Relaxed surfaces of Nb4MoGe5Sb5 (P4/nmm)

Miller indices refer to the conventional cell with roughly a = 3.7 Å, c = 40.9 Å. A slab's termination, or an adsorbate's site, needn't be the most stable one. Unless it was free, the lattice is the bulk crystal's, which may come from another functional.

A (001) slab (40 Ge, 8 Mo, 32 Nb and 40 Sb atoms), relaxed in RPBE:
120
Lattice="5.3363 0 0 0 10.6776 0 0 0 54.1157" pbc="T T F"
Sb 4.002 0.002 7.262
Sb 1.334 2.666 7.262
Sb 4.002 5.34 7.262
Sb 1.334 8.005 7.262
Mo 4.002 2.674 8.525
Mo 1.334 5.333 8.525
Mo 4.002 8.013 8.525
Mo 1.334 10.672 8.525
Ge 0 1.334 10.416
Ge 2.668 1.334 10.416
Ge 0 4.004 10.419
Ge 2.668 4.004 10.419
Ge 0 6.673 10.416
Ge 2.668 6.673 10.416
Ge 0 9.343 10.419
Ge 2.668 9.343 10.419
Nb 4.002 0 12.458
Nb 1.334 2.669 12.458
Nb 4.002 5.339 12.458
Nb 1.334 8.008 12.458
Sb 1.334 0 13.615
Sb 4.002 2.669 13.615
Sb 1.334 5.339 13.615
Sb 4.002 8.008 13.615
Sb 4.002 0 15.505
Sb 1.334 2.669 15.505
Sb 4.002 5.339 15.505
Sb 1.334 8.008 15.505
Nb 1.334 0 16.691
Nb 4.002 2.669 16.691
Nb 1.334 5.339 16.691
Nb 4.002 8.008 16.691
Ge 0 1.335 18.729
Ge 2.668 1.335 18.729
Ge 0 4.004 18.729
Ge 2.668 4.004 18.729
Ge 0 6.673 18.729
Ge 2.668 6.673 18.729
Ge 0 9.343 18.729
Ge 2.668 9.343 18.729
Nb 4.002 0 20.776
Nb 1.334 2.669 20.776
Nb 4.002 5.339 20.776
Nb 1.334 8.008 20.776
Sb 1.334 0 21.947
Sb 4.002 2.669 21.947
Sb 1.334 5.339 21.947
Sb 4.002 8.008 21.947
Sb 4.002 0 23.843
Sb 1.334 2.669 23.843
Sb 4.002 5.339 23.843
Sb 1.334 8.008 23.843
Nb 1.334 0 25.014
Nb 4.002 2.669 25.014
Nb 1.334 5.339 25.014
Nb 4.002 8.008 25.014
Ge 0 1.335 27.058
Ge 2.668 1.335 27.058
Ge 0 4.004 27.058
Ge 2.668 4.004 27.058
Ge 0 6.674 27.058
Ge 2.668 6.674 27.058
Ge 0 9.343 27.058
Ge 2.668 9.343 27.058
Nb 4.002 0 29.101
Nb 1.334 2.669 29.101
Nb 4.002 5.339 29.101
Nb 1.334 8.008 29.101
Sb 1.334 0 30.273
Sb 4.002 2.669 30.273
Sb 1.334 5.339 30.273
Sb 4.002 8.008 30.273
Sb 4.002 0 32.168
Sb 1.334 2.67 32.168
Sb 4.002 5.339 32.168
Sb 1.334 8.008 32.168
Nb 1.334 0 33.34
Nb 4.002 2.669 33.34
Nb 1.334 5.339 33.34
Nb 4.002 8.008 33.34
Ge 0 1.335 35.387
Ge 2.668 1.335 35.387
Ge 0 4.004 35.386
Ge 2.668 4.004 35.386
Ge 0 6.674 35.387
Ge 2.668 6.674 35.387
Ge 0 9.343 35.386
Ge 2.668 9.343 35.386
Nb 4.002 0 37.425
Nb 1.334 2.67 37.425
Nb 4.002 5.339 37.425
Nb 1.334 8.009 37.425
Sb 1.334 0 38.611
Sb 4.002 2.67 38.611
Sb 1.334 5.339 38.611
Sb 4.002 8.008 38.611
Sb 4.002 0 40.501
Sb 1.334 2.67 40.501
Sb 4.002 5.339 40.501
Sb 1.334 8.009 40.501
Nb 1.334 0 41.658
Nb 4.002 2.67 41.658
Nb 1.334 5.339 41.658
Nb 4.002 8.009 41.658
Ge 0 1.335 43.696
Ge 2.668 1.335 43.696
Ge 0 4.004 43.7
Ge 2.668 4.004 43.7
Ge 0 6.674 43.696
Ge 2.668 6.674 43.696
Ge 0 9.343 43.7
Ge 2.668 9.343 43.7
Mo 4.002 0.006 45.59
Mo 1.334 2.665 45.59
Mo 4.002 5.345 45.59
Mo 1.334 8.004 45.59
Sb 4.002 2.673 46.854
Sb 1.334 5.337 46.854
Sb 4.002 8.011 46.854
Sb 1.334 10.676 46.854

A (001) slab with H added as an adsorbate (40 Ge, 1 H, 8 Mo, 32 Nb and 40 Sb atoms), relaxed in RPBE with the first 104 atoms held:
121
Lattice="5.3363 0 0 0 10.6776 0 0 0 54.1157" pbc="T T F"
Sb 4.002 0.002 6.012
Sb 1.334 2.666 6.012
Sb 4.002 5.34 6.012
Sb 1.334 8.005 6.012
Mo 4.002 2.674 7.275
Mo 1.334 5.333 7.275
Mo 4.002 8.013 7.275
Mo 1.334 10.672 7.275
Ge 0 1.334 9.166
Ge 2.668 1.334 9.166
Ge 0 4.004 9.169
Ge 2.668 4.004 9.169
Ge 0 6.673 9.166
Ge 2.668 6.673 9.166
Ge 0 9.343 9.169
Ge 2.668 9.343 9.169
Nb 4.002 0 11.208
Nb 1.334 2.669 11.208
Nb 4.002 5.339 11.208
Nb 1.334 8.008 11.208
Sb 1.334 0 12.365
Sb 4.002 2.669 12.365
Sb 1.334 5.339 12.365
Sb 4.002 8.008 12.365
Sb 4.002 0 14.255
Sb 1.334 2.669 14.255
Sb 4.002 5.339 14.255
Sb 1.334 8.008 14.255
Nb 1.334 0 15.441
Nb 4.002 2.669 15.441
Nb 1.334 5.339 15.441
Nb 4.002 8.008 15.441
Ge 0 1.335 17.479
Ge 2.668 1.335 17.479
Ge 0 4.004 17.479
Ge 2.668 4.004 17.479
Ge 0 6.673 17.479
Ge 2.668 6.673 17.479
Ge 0 9.343 17.479
Ge 2.668 9.343 17.479
Nb 4.002 0 19.526
Nb 1.334 2.669 19.526
Nb 4.002 5.339 19.526
Nb 1.334 8.008 19.526
Sb 1.334 0 20.697
Sb 4.002 2.669 20.697
Sb 1.334 5.339 20.697
Sb 4.002 8.008 20.697
Sb 4.002 0 22.593
Sb 1.334 2.669 22.593
Sb 4.002 5.339 22.593
Sb 1.334 8.008 22.593
Nb 1.334 0 23.764
Nb 4.002 2.669 23.764
Nb 1.334 5.339 23.764
Nb 4.002 8.008 23.764
Ge 0 1.335 25.808
Ge 2.668 1.335 25.808
Ge 0 4.004 25.808
Ge 2.668 4.004 25.808
Ge 0 6.674 25.808
Ge 2.668 6.674 25.808
Ge 0 9.343 25.808
Ge 2.668 9.343 25.808
Nb 4.002 0 27.851
Nb 1.334 2.669 27.851
Nb 4.002 5.339 27.851
Nb 1.334 8.008 27.851
Sb 1.334 0 29.023
Sb 4.002 2.669 29.023
Sb 1.334 5.339 29.023
Sb 4.002 8.008 29.023
Sb 4.002 0 30.918
Sb 1.334 2.67 30.918
Sb 4.002 5.339 30.918
Sb 1.334 8.008 30.918
Nb 1.334 0 32.09
Nb 4.002 2.669 32.09
Nb 1.334 5.339 32.09
Nb 4.002 8.008 32.09
Ge 0 1.335 34.137
Ge 2.668 1.335 34.137
Ge 0 4.004 34.136
Ge 2.668 4.004 34.136
Ge 0 6.674 34.137
Ge 2.668 6.674 34.137
Ge 0 9.343 34.136
Ge 2.668 9.343 34.136
Nb 4.002 0 36.175
Nb 1.334 2.67 36.175
Nb 4.002 5.339 36.175
Nb 1.334 8.009 36.175
Sb 1.334 0 37.361
Sb 4.002 2.67 37.361
Sb 1.334 5.339 37.361
Sb 4.002 8.008 37.361
Sb 4.002 0 39.251
Sb 1.334 2.67 39.251
Sb 4.002 5.339 39.251
Sb 1.334 8.009 39.251
Nb 1.334 0 40.408
Nb 4.002 2.67 40.408
Nb 1.334 5.339 40.408
Nb 4.002 8.009 40.408
Ge 0.004 4.002 42.447
Ge 2.664 4.002 42.447
Ge 0.004 6.676 42.447
Ge 2.664 6.676 42.447
Ge 0.005 1.341 42.455
Ge 2.663 1.341 42.455
Ge 0.005 9.337 42.455
Ge 2.663 9.337 42.455
Mo 4.002 0 44.332
Mo 4.002 5.339 44.336
Mo 1.334 2.696 44.375
Mo 1.334 7.982 44.375
Sb 1.334 0 45.637
Sb 4.002 2.646 45.628
Sb 1.334 5.339 45.633
Sb 4.002 8.032 45.628
H 4.002 5.34 46.083

A (001) slab with H added as an adsorbate (40 Ge, 1 H, 8 Mo, 32 Nb and 40 Sb atoms), relaxed in RPBE with the first 104 atoms held:
121
Lattice="5.3363 0 0 0 10.6776 0 0 0 54.1157" pbc="T T F"
Sb 4.002 0.002 6.012
Sb 1.334 2.666 6.012
Sb 4.002 5.34 6.012
Sb 1.334 8.005 6.012
Mo 4.002 2.674 7.275
Mo 1.334 5.333 7.275
Mo 4.002 8.013 7.275
Mo 1.334 10.672 7.275
Ge 0 1.334 9.166
Ge 2.668 1.334 9.166
Ge 0 4.004 9.169
Ge 2.668 4.004 9.169
Ge 0 6.673 9.166
Ge 2.668 6.673 9.166
Ge 0 9.343 9.169
Ge 2.668 9.343 9.169
Nb 4.002 0 11.208
Nb 1.334 2.669 11.208
Nb 4.002 5.339 11.208
Nb 1.334 8.008 11.208
Sb 1.334 0 12.365
Sb 4.002 2.669 12.365
Sb 1.334 5.339 12.365
Sb 4.002 8.008 12.365
Sb 4.002 0 14.255
Sb 1.334 2.669 14.255
Sb 4.002 5.339 14.255
Sb 1.334 8.008 14.255
Nb 1.334 0 15.441
Nb 4.002 2.669 15.441
Nb 1.334 5.339 15.441
Nb 4.002 8.008 15.441
Ge 0 1.335 17.479
Ge 2.668 1.335 17.479
Ge 0 4.004 17.479
Ge 2.668 4.004 17.479
Ge 0 6.673 17.479
Ge 2.668 6.673 17.479
Ge 0 9.343 17.479
Ge 2.668 9.343 17.479
Nb 4.002 0 19.526
Nb 1.334 2.669 19.526
Nb 4.002 5.339 19.526
Nb 1.334 8.008 19.526
Sb 1.334 0 20.697
Sb 4.002 2.669 20.697
Sb 1.334 5.339 20.697
Sb 4.002 8.008 20.697
Sb 4.002 0 22.593
Sb 1.334 2.669 22.593
Sb 4.002 5.339 22.593
Sb 1.334 8.008 22.593
Nb 1.334 0 23.764
Nb 4.002 2.669 23.764
Nb 1.334 5.339 23.764
Nb 4.002 8.008 23.764
Ge 0 1.335 25.808
Ge 2.668 1.335 25.808
Ge 0 4.004 25.808
Ge 2.668 4.004 25.808
Ge 0 6.674 25.808
Ge 2.668 6.674 25.808
Ge 0 9.343 25.808
Ge 2.668 9.343 25.808
Nb 4.002 0 27.851
Nb 1.334 2.669 27.851
Nb 4.002 5.339 27.851
Nb 1.334 8.008 27.851
Sb 1.334 0 29.023
Sb 4.002 2.669 29.023
Sb 1.334 5.339 29.023
Sb 4.002 8.008 29.023
Sb 4.002 0 30.918
Sb 1.334 2.67 30.918
Sb 4.002 5.339 30.918
Sb 1.334 8.008 30.918
Nb 1.334 0 32.09
Nb 4.002 2.669 32.09
Nb 1.334 5.339 32.09
Nb 4.002 8.008 32.09
Ge 0 1.335 34.137
Ge 2.668 1.335 34.137
Ge 0 4.004 34.136
Ge 2.668 4.004 34.136
Ge 0 6.674 34.137
Ge 2.668 6.674 34.137
Ge 0 9.343 34.136
Ge 2.668 9.343 34.136
Nb 4.002 0 36.175
Nb 1.334 2.67 36.175
Nb 4.002 5.339 36.175
Nb 1.334 8.009 36.175
Sb 1.334 0 37.361
Sb 4.002 2.67 37.361
Sb 1.334 5.339 37.361
Sb 4.002 8.008 37.361
Sb 4.002 0 39.251
Sb 1.334 2.67 39.251
Sb 4.002 5.339 39.251
Sb 1.334 8.009 39.251
Nb 1.334 0 40.408
Nb 4.002 2.67 40.408
Nb 1.334 5.339 40.408
Nb 4.002 8.009 40.408
Ge 2.67 1.332 42.448
Ge 5.335 1.332 42.448
Ge 2.669 3.996 42.443
Ge 5.335 3.996 42.443
Ge 2.669 6.682 42.443
Ge 5.335 6.682 42.443
Ge 2.67 9.345 42.448
Ge 5.335 9.345 42.448
Mo 4.002 0 44.346
Mo 4.002 5.339 44.334
Mo 1.334 2.645 44.355
Mo 1.334 8.032 44.355
Sb 1.334 5.338 45.496
Sb 1.334 0 45.598
Sb 4.002 2.664 45.661
Sb 4.002 8.013 45.661
H 1.334 5.339 47.217

A (001) slab with CH3 added as an adsorbate (1 C, 40 Ge, 3 H, 8 Mo, 32 Nb and 40 Sb atoms), relaxed in RPBE with the first 104 atoms held:
124
Lattice="5.3363 0 0 0 10.6776 0 0 0 54.1157" pbc="T T F"
Sb 4.002 0.002 6.012
Sb 1.334 2.666 6.012
Sb 4.002 5.34 6.012
Sb 1.334 8.005 6.012
Mo 4.002 2.674 7.275
Mo 1.334 5.333 7.275
Mo 4.002 8.013 7.275
Mo 1.334 10.672 7.275
Ge 0 1.334 9.166
Ge 2.668 1.334 9.166
Ge 0 4.004 9.169
Ge 2.668 4.004 9.169
Ge 0 6.673 9.166
Ge 2.668 6.673 9.166
Ge 0 9.343 9.169
Ge 2.668 9.343 9.169
Nb 4.002 0 11.208
Nb 1.334 2.669 11.208
Nb 4.002 5.339 11.208
Nb 1.334 8.008 11.208
Sb 1.334 0 12.365
Sb 4.002 2.669 12.365
Sb 1.334 5.339 12.365
Sb 4.002 8.008 12.365
Sb 4.002 0 14.255
Sb 1.334 2.669 14.255
Sb 4.002 5.339 14.255
Sb 1.334 8.008 14.255
Nb 1.334 0 15.441
Nb 4.002 2.669 15.441
Nb 1.334 5.339 15.441
Nb 4.002 8.008 15.441
Ge 0 1.335 17.479
Ge 2.668 1.335 17.479
Ge 0 4.004 17.479
Ge 2.668 4.004 17.479
Ge 0 6.673 17.479
Ge 2.668 6.673 17.479
Ge 0 9.343 17.479
Ge 2.668 9.343 17.479
Nb 4.002 0 19.526
Nb 1.334 2.669 19.526
Nb 4.002 5.339 19.526
Nb 1.334 8.008 19.526
Sb 1.334 0 20.697
Sb 4.002 2.669 20.697
Sb 1.334 5.339 20.697
Sb 4.002 8.008 20.697
Sb 4.002 0 22.593
Sb 1.334 2.669 22.593
Sb 4.002 5.339 22.593
Sb 1.334 8.008 22.593
Nb 1.334 0 23.764
Nb 4.002 2.669 23.764
Nb 1.334 5.339 23.764
Nb 4.002 8.008 23.764
Ge 0 1.335 25.808
Ge 2.668 1.335 25.808
Ge 0 4.004 25.808
Ge 2.668 4.004 25.808
Ge 0 6.674 25.808
Ge 2.668 6.674 25.808
Ge 0 9.343 25.808
Ge 2.668 9.343 25.808
Nb 4.002 0 27.851
Nb 1.334 2.669 27.851
Nb 4.002 5.339 27.851
Nb 1.334 8.008 27.851
Sb 1.334 0 29.023
Sb 4.002 2.669 29.023
Sb 1.334 5.339 29.023
Sb 4.002 8.008 29.023
Sb 4.002 0 30.918
Sb 1.334 2.67 30.918
Sb 4.002 5.339 30.918
Sb 1.334 8.008 30.918
Nb 1.334 0 32.09
Nb 4.002 2.669 32.09
Nb 1.334 5.339 32.09
Nb 4.002 8.008 32.09
Ge 0 1.335 34.137
Ge 2.668 1.335 34.137
Ge 0 4.004 34.136
Ge 2.668 4.004 34.136
Ge 0 6.674 34.137
Ge 2.668 6.674 34.137
Ge 0 9.343 34.136
Ge 2.668 9.343 34.136
Nb 4.002 0 36.175
Nb 1.334 2.67 36.175
Nb 4.002 5.339 36.175
Nb 1.334 8.009 36.175
Sb 1.334 0 37.361
Sb 4.002 2.67 37.361
Sb 1.334 5.339 37.361
Sb 4.002 8.008 37.361
Sb 4.002 0 39.251
Sb 1.334 2.67 39.251
Sb 4.002 5.339 39.251
Sb 1.334 8.009 39.251
Nb 1.334 0 40.408
Nb 4.002 2.67 40.408
Nb 1.334 5.339 40.408
Nb 4.002 8.009 40.408
Ge 0.001 1.327 42.444
Ge 2.666 1.328 42.445
Ge 0.001 4.013 42.445
Ge 2.667 4.012 42.446
Ge 0.002 6.676 42.447
Ge 2.666 6.676 42.448
Ge 0.001 9.342 42.448
Ge 2.666 9.342 42.449
Mo 1.333 2.669 44.338
Mo 1.332 8.008 44.346
Mo 4.002 5.358 44.356
Mo 4.002 10.663 44.355
Sb 3.999 2.673 45.523
Sb 4.001 8.01 45.6
Sb 1.334 5.345 45.659
Sb 1.334 10.674 45.66
C 3.986 2.684 47.727
H 3.653 1.699 48.069
H 5.004 2.896 48.073
H 3.293 3.468 48.053
